Relaxed crystal structures

ScAsO3 (R3m), relaxed in r2SCAN+rVV10:
{"group": "R3m", "cell": {"a": 5.74, "c": 7.54}, "sites": [["Sc", "3a", 0, 0, 0], ["As", "3a", 0, 0, 0.3654], ["O", "9b", 0.1859, 0.8141, 0.8921]]}

AcBiO3 (P21/c), relaxed in r2SCAN+rVV10:
{"group": "P2_1/c", "cell": {"a": 7.299, "b": 5.976, "c": 8.15, "beta": 107.65}, "sites": [["Bi", "4e", 0.1111, 0.2428, 0.5142], ["Ac", "4e", 0.3452, 0.7379, 0.3341], ["O", "4e", 0.0256, 0.0307, 0.7156], ["O", "4e", 0.341, 0.0197, 0.5678], ["O", "4e", 0.3456, 0.4968, 0.5933]]}

CeAsO3 (P21/c), relaxed in r2SCAN+rVV10:
{"group": "P2_1/c", "cell": {"a": 9.016, "b": 7.789, "c": 8.255, "beta": 103.31}, "sites": [["Ce", "4e", 0.0106, 0.1879, 0.343], ["Ce", "4e", 0.4028, 0.1642, 0.7742], ["As", "4e", 0.2048, 0.5175, 0.5493], ["As", "4e", 0.3136, 0.5913, 0.9371], ["O", "4e", 0.1112, 0.6093, 0.9088], ["O", "4e", 0.1321, 0.1742, 0.1178], ["O", "4e", 0.156, 0.032, 0.8321], ["O", "4e", 0.3131, 0.1359, 0.4567], ["O", "4e", 0.378, 0.6355, 0.1483], ["O", "4e", 0.3962, 0.039, 0.0901]]}

LaBiO3 (C2/c), relaxed in r2SCAN+rVV10:
{"group": "C2/c", "cell": {"a": 10.86, "b": 6.474, "c": 11.209, "beta": 108.08}, "sites": [["La", "4c", 0.25, 0.25, 0], ["La", "4e", 0, 0.2539, 0.25], ["Bi", "8f", 0.132, 0.1583, 0.6337], ["O", "8f", 0.0722, 0.1523, 0.0775], ["O", "8f", 0.149, 0.0499, 0.8153], ["O", "8f", 0.184, 0.4421, 0.3715]]}
